Relaxed structures from a DFT study of the etch step (*O)3SiF + PF5(g) → (*O)2SiF2 + *OPF4 (PF5 breaking the Si-O back bond) on amorphous SiO2 with 4.1 OH per nm²

They can include metastable forms, forms that only their symmetry keeps from distorting, and reference structures, such as a clean host or a free molecule. Many lattices were held, and may come from another functional. Learned potentials proposed many of the starting structures, and made any amorphous part.

A slab (6 F, 11 H, 59 O, 1 P and 29 Si atoms), relaxed in r2SCAN+rVV10 with the first 34 atoms held:
106
Lattice="12.0481 0 0 -0.1842 12.0409 0 0 0 25" pbc="T T F"
H 6.495 8.504 6
H 1.397 2.37 6.221
H 5.891 4.253 6.189
H 11.44 11.547 6.235
O 0.269 11.591 6.618
O 0.771 2.226 6.933
O 8.161 3.645 7.092
H 10.633 4.226 7.212
Si 6.606 3.958 7.436
Si 6.571 8.685 7.449
Si 0.771 0.764 7.654
O 7.192 10.182 7.744
H 2.94 4.14 7.884
Si 9.444 3.98 8.027
O 5.941 2.668 8.148
O 7.549 7.546 8.092
O 5.076 8.57 8.086
O 2.237 0.405 8.21
O 6.488 5.182 8.481
O 9.145 0.083 8.704
O 11.695 0.874 8.784
O 9.067 5.368 8.81
O 3.884 10.753 8.875
O 9.703 2.679 8.951
Si 7.654 6.183 8.968
Si 7.948 10.878 9.001
Si 3.326 0.06 9.347
Si 10.2 1.178 9.301
Si 4.285 9.267 9.312
O 8.806 9.659 9.647
O 2.968 8.441 9.835
O 6.863 11.426 10.101
O 5.329 9.28 10.562
O 2.308 11.819 10.685
Si 3.018 4.3 9.327
O 3.023 5.896 9.454
O 4.474 1.163 9.66
Si 5.363 2.516 9.671
O 4.386 3.75 9.992
O 1.807 3.595 10.143
O 7.31 6.422 10.531
Si 2.849 7.019 10.573
O 6.518 2.618 10.828
O 10.341 1.093 10.903
Si 9.197 9.466 11.215
O 1.404 6.775 11.267
O 11.727 3.288 11.529
O 10.682 9.988 11.499
O 4.131 7.03 11.582
O 9.041 3.186 11.745
Si 1.296 3.314 11.657
O 8.995 7.954 11.71
Si 7.105 11.484 11.704
Si 10.454 2.374 11.899
Si 4.957 8.403 11.914
Si 7.619 2.439 12.006
Si 7.648 7.079 11.963
Si 2.002 0.28 12.14
O 7.949 0.859 12.077
O 8.181 10.361 12.105
O 1.933 1.912 12.199
O 0.324 11.783 12.366
O 6.406 8.003 12.492
O 1.704 4.569 12.636
Si 1.17 6.119 12.743
O 5.853 11.307 12.713
Si 11.429 10.564 12.811
O 3.97 9.263 12.856
O 7.925 6.028 13.148
O 11.71 6.139 13.336
O 2.754 11.624 13.271
O 10.71 1.847 13.393
O 0.232 9.312 13.364
O 7.201 2.777 13.547
F 4.185 3.069 13.703
O 1.968 7.175 13.7
O 10.36 11.222 13.87
Si 3.353 10.274 13.963
Si 1.163 8.437 14.375
H 8.003 10.351 14.446
Si 5.948 11.252 14.361
Si 10.381 0.694 14.473
Si 8.24 6.416 14.715
O 9.697 7.144 14.732
Si 7.453 1.801 14.827
O 7.13 10.249 14.848
O 6.272 0.721 14.913
O 8.84 0.984 14.91
Si 11.195 6.555 14.853
O 2.277 9.487 14.888
O 4.56 10.7 14.939
F 2.524 2.666 15.104
P 3.826 3.569 15.118
F 5.132 4.473 15.114
H 7.022 8.282 15.16
F 2.962 4.823 15.338
O 7.105 7.341 15.372
O 0.143 7.731 15.417
O 8.445 5.063 15.584
O 11.394 0.778 15.722
H 7.696 4.518 15.848
O 11.25 5.27 15.831
H 10.369 4.921 16.039
H 11.66 1.639 16.055
F 7.319 2.709 16.116
F 4.351 2.81 16.349

A slab (6 F, 11 H, 59 O, 1 P and 29 Si atoms), relaxed in r2SCAN+rVV10 with the first 34 atoms held:
106
Lattice="12.0481 0 0 -0.1842 12.0409 0 0 0 25" pbc="T T F"
H 6.495 8.504 6
H 1.397 2.37 6.221
H 5.891 4.253 6.189
H 11.44 11.547 6.235
O 0.269 11.591 6.618
O 0.771 2.226 6.933
O 8.161 3.645 7.092
H 10.633 4.226 7.212
Si 6.606 3.958 7.436
Si 6.571 8.685 7.449
Si 0.771 0.764 7.654
O 7.192 10.182 7.744
H 2.94 4.14 7.884
Si 9.444 3.98 8.027
O 5.941 2.668 8.148
O 7.549 7.546 8.092
O 5.076 8.57 8.086
O 2.237 0.405 8.21
O 6.488 5.182 8.481
O 9.145 0.083 8.704
O 11.695 0.874 8.784
O 9.067 5.368 8.81
O 3.884 10.753 8.875
O 9.703 2.679 8.951
Si 7.654 6.183 8.968
Si 7.948 10.878 9.001
Si 3.326 0.06 9.347
Si 10.2 1.178 9.301
Si 4.285 9.267 9.312
O 8.806 9.659 9.647
O 2.968 8.441 9.835
O 6.863 11.426 10.101
O 5.329 9.28 10.562
O 2.308 11.819 10.685
Si 3.032 4.292 9.321
O 2.981 5.888 9.446
O 4.47 1.172 9.666
Si 5.372 2.521 9.68
O 4.411 3.773 9.984
O 1.844 3.542 10.128
O 7.336 6.412 10.542
Si 2.832 7.013 10.564
O 6.532 2.634 10.841
O 10.344 1.071 10.897
Si 9.152 9.489 11.229
O 1.391 6.776 11.276
O 11.743 3.294 11.463
O 10.63 10.023 11.514
Si 1.31 3.287 11.635
O 4.126 7.003 11.556
O 9.08 3.176 11.721
O 8.993 7.975 11.732
Si 7.071 11.511 11.715
Si 10.492 2.368 11.86
Si 4.949 8.376 11.895
Si 7.647 2.454 12.007
Si 7.659 7.081 11.974
Si 1.989 0.257 12.136
O 7.941 0.873 12.094
O 8.103 10.349 12.113
O 1.894 1.882 12.208
O 0.319 11.747 12.349
O 6.388 7.971 12.483
O 1.715 4.541 12.609
Si 1.153 6.072 12.728
O 5.771 11.415 12.691
O 3.942 9.214 12.836
Si 11.414 10.551 12.816
O 7.977 6.075 13.187
O 10.81 1.826 13.337
F 4.483 2.248 13.263
O 11.683 6.045 13.322
O 0.197 9.272 13.341
O 2.726 11.568 13.261
O 7.328 2.879 13.559
O 1.913 7.12 13.724
Si 3.313 10.209 13.942
O 10.402 11.226 13.916
Si 5.75 11.52 14.331
Si 1.101 8.394 14.367
Si 10.479 0.716 14.455
O 5.639 1.029 14.796
Si 8.161 6.469 14.772
O 8.926 1.089 14.889
F 3.035 1.85 14.893
P 4.554 2.151 14.867
Si 8.227 2.581 14.877
F 4.962 3.645 14.907
Si 11.316 6.336 14.902
H 7.603 8.725 14.9
O 2.235 9.43 14.875
O 4.523 10.662 14.904
F 9.433 3.589 14.977
O 7.107 10.989 14.998
O 9.746 6.552 15.07
H 7.82 11.646 15.09
O 7.414 7.831 15.204
O 0.052 7.706 15.396
O 11.5 0.837 15.697
O 7.512 5.285 15.667
O 11.886 5.075 15.755
H 11.725 1.72 16.005
H 6.603 5.396 15.955
F 7.358 2.632 16.176
F 4.563 2.122 16.455
H 0.051 5.244 16.676

A slab (6 F, 11 H, 59 O, 1 P and 29 Si atoms), relaxed in r2SCAN+rVV10 with the first 34 atoms held:
106
Lattice="12.0481 0 0 -0.1842 12.0409 0 0 0 25" pbc="T T F"
H 6.495 8.504 6
H 1.397 2.37 6.221
H 5.891 4.253 6.189
H 11.44 11.547 6.235
O 0.269 11.591 6.618
O 0.771 2.226 6.933
O 8.161 3.645 7.092
H 10.633 4.226 7.212
Si 6.606 3.958 7.436
Si 6.571 8.685 7.449
Si 0.771 0.764 7.654
O 7.192 10.182 7.744
H 2.94 4.14 7.884
Si 9.444 3.98 8.027
O 5.941 2.668 8.148
O 7.549 7.546 8.092
O 5.076 8.57 8.086
O 2.237 0.405 8.21
O 6.488 5.182 8.481
O 9.145 0.083 8.704
O 11.695 0.874 8.784
O 9.067 5.368 8.81
O 3.884 10.753 8.875
O 9.703 2.679 8.951
Si 7.654 6.183 8.968
Si 7.948 10.878 9.001
Si 3.326 0.06 9.347
Si 10.2 1.178 9.301
Si 4.285 9.267 9.312
O 8.806 9.659 9.647
O 2.968 8.441 9.835
O 6.863 11.426 10.101
O 5.329 9.28 10.562
O 2.308 11.819 10.685
Si 3.017 4.294 9.325
O 3.013 5.89 9.444
O 4.474 1.164 9.662
Si 5.364 2.517 9.671
O 4.389 3.752 9.989
O 1.811 3.577 10.14
O 7.313 6.418 10.534
Si 2.844 7.016 10.56
O 6.52 2.621 10.83
O 10.332 1.088 10.904
O 1.391 6.776 11.242
Si 9.198 9.463 11.214
O 11.729 3.269 11.528
O 10.685 9.985 11.491
O 4.13 7.023 11.561
Si 1.298 3.305 11.656
O 8.991 7.953 11.717
Si 7.102 11.478 11.705
O 9.039 3.175 11.774
Si 10.455 2.361 11.908
Si 4.952 8.394 11.91
Si 7.61 2.433 12.016
Si 7.644 7.076 11.968
Si 2.009 0.279 12.143
O 7.94 0.854 12.082
O 8.185 10.361 12.105
O 1.95 1.915 12.219
O 0.327 11.787 12.358
O 6.4 7.995 12.494
O 1.693 4.576 12.618
Si 1.153 6.124 12.717
O 5.855 11.29 12.717
O 3.96 9.252 12.847
Si 11.436 10.563 12.799
F 4.639 4.404 12.994
O 7.913 6.024 13.158
O 11.697 6.14 13.315
O 0.241 9.313 13.349
O 2.755 11.613 13.271
O 10.729 1.83 13.398
O 7.169 2.764 13.557
O 1.955 7.176 13.671
O 10.37 11.211 13.864
Si 3.355 10.263 13.96
F 4.526 6.149 14.334
Si 1.165 8.436 14.361
H 7.994 10.291 14.417
Si 5.954 11.221 14.365
Si 10.377 0.677 14.473
P 4.408 4.587 14.51
F 4.298 3.014 14.665
Si 8.268 6.391 14.722
O 9.709 7.141 14.721
Si 7.44 1.778 14.832
Si 11.207 6.552 14.842
O 7.13 10.204 14.84
O 6.285 0.679 14.936
O 8.836 0.974 14.886
O 2.278 9.478 14.886
O 4.564 10.672 14.939
F 3.014 4.747 15.144
H 7.014 8.217 15.206
O 7.138 7.283 15.43
O 0.149 7.731 15.405
F 5.611 4.602 15.479
O 8.525 5.022 15.556
O 11.365 0.747 15.744
O 11.278 5.27 15.82
H 7.803 4.467 15.868
H 10.398 4.902 16.003
F 7.355 2.676 16.131
H 11.49 1.586 16.195

A slab (6 F, 11 H, 59 O, 1 P and 29 Si atoms), relaxed in r2SCAN+rVV10 with the first 34 atoms held:
106
Lattice="12.0481 0 0 -0.1842 12.0409 0 0 0 25" pbc="T T F"
H 6.495 8.504 6
H 1.397 2.37 6.221
H 5.891 4.253 6.189
H 11.44 11.547 6.235
O 0.269 11.591 6.618
O 0.771 2.226 6.933
O 8.161 3.645 7.092
H 10.633 4.226 7.212
Si 6.606 3.958 7.436
Si 6.571 8.685 7.449
Si 0.771 0.764 7.654
O 7.192 10.182 7.744
H 2.94 4.14 7.884
Si 9.444 3.98 8.027
O 5.941 2.668 8.148
O 7.549 7.546 8.092
O 5.076 8.57 8.086
O 2.237 0.405 8.21
O 6.488 5.182 8.481
O 9.145 0.083 8.704
O 11.695 0.874 8.784
O 9.067 5.368 8.81
O 3.884 10.753 8.875
O 9.703 2.679 8.951
Si 7.654 6.183 8.968
Si 7.948 10.878 9.001
Si 3.326 0.06 9.347
Si 10.2 1.178 9.301
Si 4.285 9.267 9.312
O 8.806 9.659 9.647
O 2.968 8.441 9.835
O 6.863 11.426 10.101
O 5.329 9.28 10.562
O 2.308 11.819 10.685
Si 3.021 4.302 9.326
O 3.05 5.898 9.452
O 4.473 1.158 9.655
Si 5.36 2.51 9.662
O 4.378 3.737 9.996
O 1.795 3.627 10.147
O 7.31 6.459 10.517
Si 2.863 7.02 10.567
O 6.532 2.604 10.787
O 10.339 1.092 10.903
O 1.403 6.781 11.239
Si 9.175 9.472 11.222
O 11.714 3.284 11.53
O 10.646 10.034 11.498
O 4.128 7.036 11.594
O 9.031 3.173 11.748
Si 1.28 3.322 11.653
O 9.005 7.962 11.748
Si 7.085 11.497 11.709
Si 10.443 2.365 11.912
Si 4.978 8.398 11.926
Si 7.603 2.435 11.988
Si 7.671 7.055 11.97
Si 1.996 0.296 12.131
O 7.958 0.859 12.076
O 8.128 10.336 12.111
O 1.951 1.935 12.197
O 0.304 11.833 12.339
O 6.414 7.945 12.523
O 1.66 4.587 12.644
Si 1.138 6.144 12.707
O 5.828 11.358 12.717
Si 11.398 10.63 12.797
O 4.003 9.265 12.878
O 7.998 5.892 13.019
O 11.666 6.177 13.281
O 0.22 9.378 13.335
O 2.728 11.619 13.261
O 10.736 1.835 13.398
O 7.074 2.802 13.478
O 1.907 7.194 13.695
O 10.339 11.272 13.864
Si 3.362 10.29 13.962
H 7.794 10.099 14.192
Si 1.124 8.488 14.343
F 4.193 2.806 14.406
F 3.883 4.99 14.356
Si 5.938 11.328 14.375
Si 10.299 0.728 14.492
Si 8.519 5.61 14.528
O 9.235 4.146 14.609
Si 7.376 1.914 14.815
Si 11.251 6.509 14.847
O 6.233 0.792 14.944
O 8.783 1.124 14.905
O 9.66 6.731 14.899
O 2.269 9.494 14.872
O 7.167 10.407 14.856
O 4.54 10.764 14.944
F 2.089 3.002 15.028
H 10.083 4.129 15.078
P 3.364 3.849 15.242
O 0.056 7.804 15.368
O 7.254 5.722 15.526
O 11.258 0.787 15.793
O 11.57 5.207 15.783
F 2.453 4.917 16.032
H 0.441 5.033 16.019
F 7.2 2.86 16.073
H 7.116 4.963 16.101
H 11.029 1.392 16.502
F 4.169 3.565 16.516

A slab (6 F, 11 H, 59 O, 1 P and 29 Si atoms), relaxed in r2SCAN+rVV10 with the first 34 atoms held:
106
Lattice="12.0481 0 0 -0.1842 12.0409 0 0 0 25" pbc="T T F"
H 6.495 8.504 6
H 1.397 2.37 6.221
H 5.891 4.253 6.189
H 11.44 11.547 6.235
O 0.269 11.591 6.618
O 0.771 2.226 6.933
O 8.161 3.645 7.092
H 10.633 4.226 7.212
Si 6.606 3.958 7.436
Si 6.571 8.685 7.449
Si 0.771 0.764 7.654
O 7.192 10.182 7.744
H 2.94 4.14 7.884
Si 9.444 3.98 8.027
O 5.941 2.668 8.148
O 7.549 7.546 8.092
O 5.076 8.57 8.086
O 2.237 0.405 8.21
O 6.488 5.182 8.481
O 9.145 0.083 8.704
O 11.695 0.874 8.784
O 9.067 5.368 8.81
O 3.884 10.753 8.875
O 9.703 2.679 8.951
Si 7.654 6.183 8.968
Si 7.948 10.878 9.001
Si 3.326 0.06 9.347
Si 10.2 1.178 9.301
Si 4.285 9.267 9.312
O 8.806 9.659 9.647
O 2.968 8.441 9.835
O 6.863 11.426 10.101
O 5.329 9.28 10.562
O 2.308 11.819 10.685
Si 3.018 4.294 9.325
O 3.015 5.89 9.444
O 4.474 1.164 9.662
Si 5.365 2.517 9.671
O 4.389 3.752 9.989
O 1.812 3.577 10.141
O 7.313 6.417 10.534
Si 2.845 7.015 10.559
O 6.521 2.62 10.829
O 10.332 1.087 10.904
O 1.391 6.775 11.24
Si 9.197 9.463 11.214
O 11.729 3.269 11.528
O 10.685 9.984 11.491
O 4.13 7.023 11.561
Si 1.299 3.305 11.656
O 8.991 7.953 11.717
Si 7.102 11.478 11.705
O 9.04 3.175 11.773
Si 10.456 2.36 11.909
Si 4.952 8.394 11.91
Si 7.612 2.433 12.016
Si 7.644 7.076 11.968
Si 2.009 0.279 12.143
O 7.94 0.854 12.083
O 8.184 10.36 12.105
O 1.951 1.915 12.219
O 0.326 11.788 12.358
O 6.399 7.995 12.494
O 1.692 4.577 12.618
Si 1.152 6.125 12.715
O 5.855 11.291 12.717
O 3.96 9.252 12.847
Si 11.436 10.564 12.799
F 4.64 4.413 13.009
O 7.911 6.025 13.16
O 11.696 6.142 13.312
O 0.242 9.315 13.349
O 2.754 11.612 13.271
O 10.729 1.829 13.399
O 7.171 2.766 13.556
O 1.954 7.176 13.669
O 10.369 11.21 13.864
Si 3.355 10.262 13.96
F 4.526 6.169 14.334
Si 1.165 8.436 14.361
H 7.996 10.297 14.424
Si 5.953 11.223 14.365
Si 10.377 0.677 14.473
P 4.408 4.609 14.523
F 4.296 3.037 14.691
Si 8.266 6.396 14.724
O 9.708 7.144 14.72
Si 7.44 1.78 14.832
Si 11.206 6.553 14.839
O 7.129 10.206 14.841
O 6.285 0.681 14.934
O 8.836 0.976 14.887
O 2.279 9.476 14.886
O 4.563 10.673 14.939
F 3.013 4.775 15.154
H 7.015 8.225 15.204
O 7.137 7.291 15.43
O 0.149 7.73 15.403
F 5.609 4.631 15.494
O 8.522 5.029 15.561
O 11.366 0.744 15.743
O 11.274 5.269 15.815
H 7.801 4.471 15.869
H 10.393 4.904 16
F 7.351 2.681 16.129
H 11.499 1.584 16.189

A slab (6 F, 11 H, 59 O, 1 P and 29 Si atoms), relaxed in r2SCAN+rVV10 with the first 34 atoms held:
106
Lattice="12.0481 0 0 -0.1842 12.0409 0 0 0 25" pbc="T T F"
H 6.495 8.504 6
H 1.397 2.37 6.221
H 5.891 4.253 6.189
H 11.44 11.547 6.235
O 0.269 11.591 6.618
O 0.771 2.226 6.933
O 8.161 3.645 7.092
H 10.633 4.226 7.212
Si 6.606 3.958 7.436
Si 6.571 8.685 7.449
Si 0.771 0.764 7.654
O 7.192 10.182 7.744
H 2.94 4.14 7.884
Si 9.444 3.98 8.027
O 5.941 2.668 8.148
O 7.549 7.546 8.092
O 5.076 8.57 8.086
O 2.237 0.405 8.21
O 6.488 5.182 8.481
O 9.145 0.083 8.704
O 11.695 0.874 8.784
O 9.067 5.368 8.81
O 3.884 10.753 8.875
O 9.703 2.679 8.951
Si 7.654 6.183 8.968
Si 7.948 10.878 9.001
Si 3.326 0.06 9.347
Si 10.2 1.178 9.301
Si 4.285 9.267 9.312
O 8.806 9.659 9.647
O 2.968 8.441 9.835
O 6.863 11.426 10.101
O 5.329 9.28 10.562
O 2.308 11.819 10.685
Si 2.932 4.272 9.353
O 2.957 5.869 9.501
Si 5.333 2.522 9.636
O 4.486 1.147 9.656
O 4.304 3.703 10.002
O 1.699 3.591 10.191
O 7.343 6.476 10.523
O 6.605 2.712 10.626
Si 2.857 7.026 10.595
O 10.232 1.027 10.904
Si 9.297 9.535 11.191
O 1.443 6.812 11.358
O 10.859 9.857 11.376
O 4.159 7.036 11.574
Si 1.246 3.255 11.726
Si 7.163 11.512 11.717
O 11.686 3.05 11.775
O 8.988 8.068 11.765
Si 7.512 2.532 11.94
O 9.022 3.115 11.918
Si 4.985 8.409 11.917
Si 7.69 7.124 11.955
O 8.475 10.638 12.031
Si 2.053 0.287 12.149
Si 10.358 2.17 12.052
O 7.652 0.969 12.199
O 2.012 1.913 12.247
O 0.361 11.788 12.293
O 6.418 7.977 12.52
O 1.601 4.54 12.676
Si 11.665 10.407 12.662
Si 1.186 6.108 12.797
O 6.046 11.005 12.773
F 4.934 1.944 12.898
O 4.004 9.24 12.893
O 8.035 5.996 13.043
F 4.222 4.037 13.067
O 0.657 9.233 13.051
O 6.774 3.288 13.209
O 2.792 11.619 13.279
O 11.714 6.215 13.366
O 10.401 1.451 13.489
P 5.334 3.242 13.781
O 2.039 7.046 13.842
O 10.701 10.839 13.897
Si 3.454 10.314 13.98
Si 1.32 8.45 14.313
Si 6.203 10.907 14.412
Si 10.771 0.29 14.553
Si 8.377 6.108 14.628
F 5.619 4.522 14.708
Si 11.251 6.682 14.876
O 9.689 7.045 14.852
O 2.39 9.497 14.922
O 7.184 9.754 14.93
O 4.672 10.77 14.93
O 7.026 0.245 14.985
F 4.967 2.444 15.049
H 7.01 8.802 15.006
O 8.621 4.598 15.133
O 0.132 0.747 15.222
O 0.115 7.979 15.3
H 6.344 6.447 15.44
O 7.179 6.925 15.39
O 9.613 0.217 15.674
H 9.213 4.449 15.877
H 0.471 0.229 15.956
O 11.416 5.476 15.955
Si 8.119 0.564 16.119
H 0.245 5.171 16.199
F 8.009 2.099 16.454
F 7.613 11.826 17.446

A slab (6 F, 11 H, 59 O, 1 P and 29 Si atoms), relaxed in r2SCAN+rVV10 with the first 34 atoms held:
106
Lattice="12.0481 0 0 -0.1842 12.0409 0 0 0 25" pbc="T T F"
H 6.495 8.504 6
H 1.397 2.37 6.221
H 5.891 4.253 6.189
H 11.44 11.547 6.235
O 0.269 11.591 6.618
O 0.771 2.226 6.933
O 8.161 3.645 7.092
H 10.633 4.226 7.212
Si 6.606 3.958 7.436
Si 6.571 8.685 7.449
Si 0.771 0.764 7.654
O 7.192 10.182 7.744
H 2.94 4.14 7.884
Si 9.444 3.98 8.027
O 5.941 2.668 8.148
O 7.549 7.546 8.092
O 5.076 8.57 8.086
O 2.237 0.405 8.21
O 6.488 5.182 8.481
O 9.145 0.083 8.704
O 11.695 0.874 8.784
O 9.067 5.368 8.81
O 3.884 10.753 8.875
O 9.703 2.679 8.951
Si 7.654 6.183 8.968
Si 7.948 10.878 9.001
Si 3.326 0.06 9.347
Si 10.2 1.178 9.301
Si 4.285 9.267 9.312
O 8.806 9.659 9.647
O 2.968 8.441 9.835
O 6.863 11.426 10.101
O 5.329 9.28 10.562
O 2.308 11.819 10.685
Si 2.937 4.273 9.352
O 2.967 5.87 9.498
Si 5.335 2.522 9.638
O 4.487 1.147 9.656
O 4.307 3.703 10.004
O 1.701 3.592 10.185
O 7.349 6.462 10.532
O 6.614 2.718 10.625
Si 2.861 7.026 10.593
O 10.233 1.035 10.906
Si 9.292 9.524 11.192
O 1.445 6.81 11.35
O 10.849 9.865 11.377
O 4.163 7.037 11.574
Si 1.248 3.262 11.722
Si 7.157 11.501 11.714
O 11.687 3.065 11.769
O 8.996 8.052 11.762
Si 7.516 2.517 11.938
O 9.018 3.119 11.929
Si 4.983 8.413 11.919
Si 7.688 7.124 11.962
O 8.452 10.608 12.04
Si 2.045 0.29 12.145
Si 10.364 2.18 12.051
O 7.67 0.955 12.187
O 2.005 1.916 12.243
O 0.351 11.797 12.285
O 6.424 7.999 12.511
F 4.887 2.029 12.727
O 1.619 4.542 12.669
Si 11.659 10.415 12.659
Si 1.189 6.108 12.792
O 6.02 11.022 12.761
O 4 9.246 12.892
O 0.659 9.246 13.039
O 8.005 6.024 13.091
F 4.288 4.133 13.15
O 6.782 3.215 13.252
O 2.781 11.626 13.278
O 11.717 6.21 13.353
O 10.41 1.465 13.488
P 5.317 3.18 13.784
O 2.037 7.055 13.834
O 10.694 10.848 13.894
Si 3.44 10.317 13.976
Si 1.31 8.455 14.304
Si 6.179 10.921 14.397
Si 10.77 0.3 14.55
Si 8.343 6.141 14.677
F 4.833 2.248 14.916
F 5.67 4.283 14.884
Si 11.288 6.645 14.887
O 9.72 6.974 14.889
H 7.003 8.815 14.889
O 2.378 9.503 14.919
O 7.163 9.775 14.923
O 4.654 10.783 14.927
O 7 0.261 14.963
O 0.127 0.74 15.231
O 7.116 7.027 15.316
O 0.104 7.989 15.282
H 7.926 4.029 15.387
O 8.588 4.724 15.381
O 9.591 0.243 15.657
H 0.486 0.192 15.933
O 11.572 5.462 15.951
Si 8.1 0.629 16.068
H 0.428 5.252 16.193
F 7.973 2.191 16.279
H 7.046 7.013 16.276
F 7.586 12.003 17.451

A slab (6 F, 11 H, 59 O, 1 P and 29 Si atoms), relaxed in r2SCAN+rVV10 with the first 34 atoms held:
106
Lattice="12.0481 0 0 -0.1842 12.0409 0 0 0 25" pbc="T T F"
H 6.495 8.504 6
H 1.397 2.37 6.221
H 5.891 4.253 6.189
H 11.44 11.547 6.235
O 0.269 11.591 6.618
O 0.771 2.226 6.933
O 8.161 3.645 7.092
H 10.633 4.226 7.212
Si 6.606 3.958 7.436
Si 6.571 8.685 7.449
Si 0.771 0.764 7.654
O 7.192 10.182 7.744
H 2.94 4.14 7.884
Si 9.444 3.98 8.027
O 5.941 2.668 8.148
O 7.549 7.546 8.092
O 5.076 8.57 8.086
O 2.237 0.405 8.21
O 6.488 5.182 8.481
O 9.145 0.083 8.704
O 11.695 0.874 8.784
O 9.067 5.368 8.81
O 3.884 10.753 8.875
O 9.703 2.679 8.951
Si 7.654 6.183 8.968
Si 7.948 10.878 9.001
Si 3.326 0.06 9.347
Si 10.2 1.178 9.301
Si 4.285 9.267 9.312
O 8.806 9.659 9.647
O 2.968 8.441 9.835
O 6.863 11.426 10.101
O 5.329 9.28 10.562
O 2.308 11.819 10.685
Si 2.933 4.272 9.353
O 2.957 5.869 9.5
Si 5.333 2.522 9.636
O 4.485 1.147 9.657
O 4.305 3.703 10.001
O 1.7 3.59 10.191
O 7.345 6.474 10.524
O 6.604 2.709 10.627
Si 2.858 7.026 10.594
O 10.233 1.025 10.904
Si 9.297 9.536 11.191
O 1.444 6.812 11.357
O 10.858 9.861 11.376
O 4.162 7.035 11.573
Si 1.248 3.254 11.727
Si 7.161 11.513 11.717
O 11.689 3.048 11.775
O 8.99 8.067 11.764
Si 7.515 2.533 11.939
O 9.026 3.114 11.916
Si 4.986 8.409 11.917
Si 7.692 7.125 11.956
O 8.471 10.636 12.031
Si 10.361 2.167 12.052
Si 2.054 0.286 12.151
O 7.654 0.97 12.199
O 2.015 1.912 12.248
O 0.363 11.788 12.297
O 6.42 7.98 12.518
O 1.601 4.539 12.677
Si 11.663 10.408 12.663
Si 1.187 6.107 12.796
O 6.042 11.012 12.773
F 4.939 1.95 12.931
O 4.004 9.238 12.893
O 8.036 6.001 13.049
F 4.226 4.045 13.056
O 0.653 9.231 13.052
O 6.781 3.299 13.204
O 2.795 11.618 13.279
O 11.714 6.217 13.363
O 10.405 1.451 13.49
P 5.344 3.268 13.781
O 2.039 7.046 13.841
O 10.696 10.837 13.896
Si 3.455 10.311 13.98
Si 1.319 8.449 14.313
Si 6.201 10.916 14.412
Si 10.764 0.287 14.555
Si 8.373 6.121 14.634
F 5.633 4.572 14.674
Si 11.251 6.682 14.874
O 9.691 7.051 14.853
O 2.389 9.496 14.922
O 7.191 9.771 14.928
O 4.671 10.766 14.932
O 7.012 0.259 14.987
H 7.023 8.817 15.009
F 4.987 2.501 15.07
O 0.122 0.735 15.235
O 8.603 4.616 15.161
O 0.118 7.975 15.302
H 6.338 6.487 15.433
O 7.18 6.954 15.386
O 9.601 0.216 15.67
H 9.23 4.47 15.876
O 11.413 5.471 15.948
H 0.44 0.221 15.982
Si 8.109 0.572 16.12
H 0.24 5.163 16.192
F 8.009 2.107 16.455
F 7.603 11.839 17.448

A slab (6 F, 11 H, 59 O, 1 P and 29 Si atoms), relaxed in r2SCAN+rVV10 with the first 34 atoms held:
106
Lattice="12.0481 0 0 -0.1842 12.0409 0 0 0 25" pbc="T T F"
H 6.495 8.504 6
H 1.397 2.37 6.221
H 5.891 4.253 6.189
H 11.44 11.547 6.236
O 0.269 11.59 6.618
O 0.771 2.226 6.933
O 8.161 3.645 7.092
H 10.634 4.226 7.212
Si 6.606 3.958 7.436
Si 6.571 8.685 7.449
Si 0.771 0.764 7.654
O 7.192 10.182 7.744
H 2.94 4.14 7.884
Si 9.444 3.98 8.027
O 5.941 2.668 8.148
O 7.549 7.546 8.092
O 5.076 8.57 8.086
O 2.237 0.405 8.21
O 6.488 5.182 8.481
O 9.145 0.083 8.704
O 11.695 0.874 8.784
O 9.067 5.368 8.81
O 3.884 10.753 8.875
O 9.703 2.679 8.951
Si 7.654 6.183 8.968
Si 7.948 10.878 9
Si 3.326 0.06 9.346
Si 10.2 1.178 9.301
Si 4.285 9.267 9.312
O 8.806 9.659 9.647
O 2.968 8.441 9.835
O 6.863 11.426 10.101
O 5.329 9.28 10.562
O 2.308 11.819 10.685
Si 2.942 4.274 9.354
O 2.965 5.871 9.496
Si 5.338 2.522 9.64
O 4.488 1.147 9.658
O 4.316 3.709 10.003
O 1.714 3.584 10.189
O 7.345 6.455 10.528
O 6.62 2.704 10.626
Si 2.858 7.024 10.596
O 10.243 1.03 10.906
Si 9.28 9.512 11.194
O 1.446 6.804 11.355
O 10.828 9.882 11.39
O 4.165 7.034 11.571
Si 1.262 3.261 11.729
Si 7.153 11.517 11.706
O 11.699 3.063 11.767
O 8.997 8.036 11.755
Si 7.534 2.524 11.933
O 9.035 3.128 11.912
Si 4.987 8.404 11.918
Si 10.375 2.186 12.043
Si 7.686 7.105 11.962
O 8.401 10.561 12.066
Si 2.056 0.283 12.154
O 7.72 0.958 12.176
O 2.009 1.908 12.248
O 0.362 11.786 12.319
O 6.433 8.003 12.5
F 4.871 2.118 12.732
O 1.627 4.542 12.672
Si 11.65 10.411 12.675
O 5.986 11.105 12.748
Si 1.191 6.107 12.805
O 4.018 9.244 12.897
O 7.987 6.011 13.093
O 0.631 9.238 13.07
F 4.368 4.245 13.175
O 6.817 3.21 13.254
O 11.716 6.224 13.35
O 2.804 11.617 13.279
O 10.412 1.476 13.488
P 5.354 3.243 13.799
O 2.047 7.062 13.827
O 10.651 10.852 13.89
Si 3.445 10.3 13.984
Si 1.309 8.439 14.324
Si 6.152 11.005 14.374
H 8.023 9.779 14.486
Si 10.743 0.306 14.551
Si 8.32 6.241 14.684
O 9.679 7.146 14.754
O 7.121 9.778 14.834
F 4.827 2.32 14.921
F 5.77 4.309 14.905
Si 11.225 6.69 14.861
O 2.378 9.498 14.921
O 4.668 10.759 14.942
O 6.941 0.346 14.967
O 0.078 0.727 15.274
H 6.932 7.896 15.294
O 0.108 7.969 15.303
O 8.724 4.828 15.365
H 8.061 4.147 15.513
O 7.11 6.958 15.459
O 9.522 0.227 15.618
O 11.442 5.51 15.937
H 0.378 0.24 16.045
H 10.677 4.926 16.035
Si 8.066 0.718 16.051
F 8.025 2.288 16.205
F 7.721 0.106 17.451
